Relaxed structures from a DFT study of SF6 adsorbed on Si(111), with one H on each top Si atom

They can include metastable forms and reference structures, such as a clean host or a free molecule. Learned potentials proposed many of the starting structures, and made any amorphous part.

A slab (F6H18SSi54), relaxed in r2SCAN+rVV10 with the first 27 atoms held:
79
Lattice="11.531 0 0 -5.7655 9.9862 0 0 0 31" pbc="T T F"
H 1.922 1.11 5
H 5.766 1.11 5
H 9.609 1.11 5
H 0 4.438 5
H 3.844 4.438 5
H 7.687 4.438 5
H -1.922 7.767 5
H 1.922 7.767 5
H 5.766 7.767 5
Si 1.922 1.11 6.496
Si 5.766 1.11 6.496
Si 9.609 1.11 6.496
Si 0 4.438 6.496
Si 3.844 4.438 6.496
Si 7.687 4.438 6.496
Si -1.922 7.767 6.496
Si 1.922 7.767 6.496
Si 5.766 7.767 6.496
Si 0 0 7.28
Si 3.844 0 7.28
Si 7.687 0 7.28
Si -1.922 3.329 7.28
Si 1.922 3.329 7.28
Si 5.766 3.329 7.28
Si -3.844 6.657 7.28
Si 0 6.657 7.28
Si 3.844 6.657 7.28
Si 0 0 9.629
Si 3.845 0.001 9.63
Si 7.688 -0.001 9.629
Si -1.921 3.328 9.629
Si 1.923 3.328 9.631
Si 5.765 3.327 9.63
Si -3.842 6.656 9.626
Si 0.001 6.657 9.629
Si 3.843 6.657 9.629
Si 0.001 2.219 10.416
Si 3.844 2.219 10.425
Si 7.688 2.218 10.416
Si -1.921 5.547 10.414
Si 1.922 5.547 10.417
Si 5.768 5.547 10.411
Si -3.843 8.874 10.41
Si 0.001 8.876 10.416
Si 3.844 8.876 10.416
Si 0 2.218 12.767
Si 3.844 2.218 12.781
Si 7.689 2.218 12.767
Si -1.921 5.547 12.765
Si 1.923 5.547 12.768
Si 5.769 5.548 12.759
Si -3.843 8.872 12.758
Si 0.001 8.875 12.767
Si 3.845 8.875 12.768
Si 1.919 1.101 13.525
Si 5.77 1.106 13.533
Si 9.611 1.108 13.53
Si 0 4.438 13.529
Si 3.849 4.443 13.527
Si 7.688 4.437 13.527
Si -1.921 7.766 13.527
Si 1.923 7.766 13.53
Si 5.768 7.765 13.526
H 1.901 1.07 15.018
H 5.784 1.098 15.028
H 9.612 1.109 15.026
H -0.009 4.443 15.024
H 7.686 4.439 15.023
H 3.867 4.471 15.02
H -1.924 7.768 15.023
H 1.923 7.765 15.026
H 5.773 7.763 15.022
F 1.92 3.33 16.72
F 3.832 2.184 16.763
F 2.046 1.414 17.847
S 2.855 2.764 17.855
F 3.665 4.113 17.861
F 1.88 3.343 18.945
F 3.789 2.198 18.988

A slab (F6H18SSi54), relaxed in r2SCAN+rVV10 with the first 27 atoms held:
79
Lattice="11.531 0 0 -5.7655 9.9862 0 0 0 31" pbc="T T F"
H 1.922 1.11 5
H 5.766 1.11 5
H 9.609 1.11 5
H 0 4.438 5
H 3.844 4.438 5
H 7.687 4.438 5
H -1.922 7.767 5
H 1.922 7.767 5
H 5.766 7.767 5
Si 1.922 1.11 6.496
Si 5.766 1.11 6.496
Si 9.609 1.11 6.496
Si 0 4.438 6.496
Si 3.844 4.438 6.496
Si 7.687 4.438 6.496
Si -1.922 7.767 6.496
Si 1.922 7.767 6.496
Si 5.766 7.767 6.496
Si 0 0 7.28
Si 3.844 0 7.28
Si 7.687 0 7.28
Si -1.922 3.329 7.28
Si 1.922 3.329 7.28
Si 5.766 3.329 7.28
Si -3.844 6.657 7.28
Si 0 6.657 7.28
Si 3.844 6.657 7.28
Si 0.001 0.001 9.63
Si 3.844 0 9.629
Si 7.687 0 9.629
Si -1.921 3.328 9.631
Si 1.921 3.327 9.63
Si 5.766 3.329 9.629
Si -3.843 6.657 9.629
Si 0 6.657 9.629
Si 3.845 6.657 9.627
Si 0 2.219 10.425
Si 3.844 2.219 10.415
Si 7.688 2.219 10.416
Si -1.922 5.547 10.417
Si 1.924 5.548 10.411
Si 5.766 5.547 10.415
Si -3.843 8.876 10.415
Si 0 8.876 10.416
Si 3.845 8.875 10.411
Si 0 2.219 12.782
Si 3.845 2.219 12.767
Si 7.687 2.219 12.768
Si -1.922 5.548 12.768
Si 1.925 5.548 12.76
Si 5.766 5.547 12.766
Si -3.843 8.876 12.767
Si 0.001 8.876 12.768
Si 3.844 8.873 12.76
Si 1.926 1.107 13.533
Si 5.766 1.109 13.53
Si 9.606 1.102 13.527
Si 0.005 4.444 13.528
Si 3.844 4.438 13.528
Si 7.687 4.438 13.53
Si -1.921 7.766 13.53
Si 1.924 7.765 13.526
Si 5.766 7.767 13.528
H 1.941 1.099 15.028
H 5.767 1.109 15.026
H 9.588 1.073 15.02
H 3.84 4.439 15.024
H 7.679 4.443 15.025
H 0.02 4.473 15.021
H -1.921 7.766 15.026
H 1.928 7.763 15.022
H 5.763 7.769 15.024
F 0.012 2.202 16.757
F -1.914 3.324 16.76
F 9.787 1.398 17.864
S -0.952 2.758 17.872
F -0.16 4.118 17.878
F 0.009 2.193 18.983
F 9.616 3.313 18.985

A slab (F6H18SSi54), relaxed in r2SCAN+rVV10 with the first 27 atoms held:
79
Lattice="11.531 0 0 -5.7655 9.9862 0 0 0 31" pbc="T T F"
H 1.922 1.11 5
H 5.766 1.11 5
H 9.609 1.11 5
H 0 4.438 5
H 3.844 4.438 5
H 7.687 4.438 5
H -1.922 7.767 5
H 1.922 7.767 5
H 5.766 7.767 5
Si 1.922 1.11 6.496
Si 5.766 1.11 6.496
Si 9.609 1.11 6.496
Si 0 4.438 6.496
Si 3.844 4.438 6.496
Si 7.687 4.438 6.496
Si -1.922 7.767 6.496
Si 1.922 7.767 6.496
Si 5.766 7.767 6.496
Si 0 0 7.28
Si 3.844 0 7.28
Si 7.687 0 7.28
Si -1.922 3.329 7.28
Si 1.922 3.329 7.28
Si 5.766 3.329 7.28
Si -3.844 6.657 7.28
Si 0 6.657 7.28
Si 3.844 6.657 7.28
Si 7.688 0.001 9.628
Si -1.922 3.328 9.628
Si 1.922 3.329 9.629
Si 5.766 3.328 9.629
Si -3.844 6.658 9.63
Si 0 6.657 9.629
Si 3.844 6.657 9.629
Si -5.764 9.985 9.63
Si -1.923 9.985 9.63
Si 0 2.219 10.414
Si 3.845 2.218 10.414
Si 7.688 2.219 10.418
Si -1.921 5.546 10.414
Si 1.923 5.547 10.416
Si 5.766 5.546 10.414
Si -3.843 8.876 10.425
Si 0.001 8.876 10.414
Si 3.844 8.876 10.413
Si 0 2.219 12.764
Si 3.845 2.219 12.765
Si 7.688 2.218 12.771
Si -1.921 5.545 12.764
Si 1.923 5.547 12.768
Si 5.766 5.545 12.764
Si -3.843 8.875 12.781
Si 0.002 8.876 12.763
Si 3.843 8.876 12.763
Si 1.923 1.114 13.529
Si 5.765 1.107 13.53
Si 9.612 1.107 13.53
Si 0.001 4.437 13.528
Si 3.845 4.437 13.528
Si 7.689 4.439 13.53
Si -1.914 7.762 13.528
Si 1.923 7.766 13.528
Si 5.761 7.763 13.528
H 1.923 1.138 15.023
H 5.761 1.104 15.026
H 9.617 1.104 15.026
H -0.001 4.436 15.024
H 3.847 4.436 15.024
H 7.689 4.444 15.026
H -1.891 7.749 15.021
H 1.923 7.769 15.024
H 5.738 7.75 15.021
F -3.842 7.555 17.029
F -4.952 9.485 17.07
F -2.726 9.482 17.055
S -3.834 8.825 17.96
F -2.716 8.166 18.849
F 1.94 0.108 18.89
F 6.59 8.169 18.864

A slab (F6H18SSi54), relaxed in r2SCAN+rVV10 with the first 27 atoms held:
79
Lattice="11.531 0 0 -5.7655 9.9862 0 0 0 31" pbc="T T F"
H 1.922 1.11 5
H 5.766 1.11 5
H 9.609 1.11 5
H 0 4.438 5
H 3.844 4.438 5
H 7.687 4.438 5
H -1.922 7.767 5
H 1.922 7.767 5
H 5.766 7.767 5
Si 1.922 1.11 6.496
Si 5.766 1.11 6.496
Si 9.609 1.11 6.496
Si 0 4.438 6.496
Si 3.844 4.438 6.496
Si 7.687 4.438 6.496
Si -1.922 7.767 6.496
Si 1.922 7.767 6.496
Si 5.766 7.767 6.496
Si 0 0 7.28
Si 3.844 0 7.28
Si 7.687 0 7.28
Si -1.922 3.329 7.28
Si 1.922 3.329 7.28
Si 5.766 3.329 7.28
Si -3.844 6.657 7.28
Si 0 6.657 7.28
Si 3.844 6.657 7.28
Si 0 0 9.629
Si 3.845 0 9.629
Si 7.688 0 9.629
Si -1.921 3.328 9.629
Si 1.922 3.329 9.63
Si 5.766 3.328 9.629
Si -3.843 6.658 9.626
Si 0.001 6.657 9.629
Si 3.843 6.657 9.629
Si 0.001 2.219 10.418
Si 3.845 2.219 10.418
Si 7.688 2.218 10.417
Si -1.922 5.548 10.412
Si 1.923 5.547 10.419
Si 5.768 5.548 10.412
Si -3.843 8.876 10.413
Si 0.001 8.876 10.417
Si 3.844 8.876 10.417
Si 0.001 2.219 12.77
Si 3.845 2.219 12.771
Si 7.689 2.219 12.769
Si -1.922 5.548 12.762
Si 1.923 5.547 12.772
Si 5.769 5.549 12.761
Si -3.842 8.875 12.763
Si 0.002 8.876 12.769
Si 3.845 8.876 12.769
Si 1.923 1.105 13.528
Si 5.767 1.109 13.532
Si 9.611 1.109 13.532
Si -0.002 4.439 13.527
Si 3.85 4.44 13.526
Si 7.689 4.439 13.527
Si -1.921 7.766 13.528
Si 1.924 7.766 13.533
Si 5.768 7.766 13.527
H 1.923 1.088 15.022
H 5.767 1.109 15.028
H 9.613 1.109 15.028
H -0.021 4.447 15.021
H 7.689 4.442 15.023
H 3.87 4.45 15.02
H -1.923 7.763 15.024
H 1.924 7.765 15.029
H 5.771 7.763 15.023
F 1.934 4.637 17.028
F 0.826 2.707 17.105
F 3.052 2.711 17.063
S 1.954 3.378 17.974
F 3.082 4.049 18.842
F 1.974 2.12 18.919
F 0.856 4.045 18.883
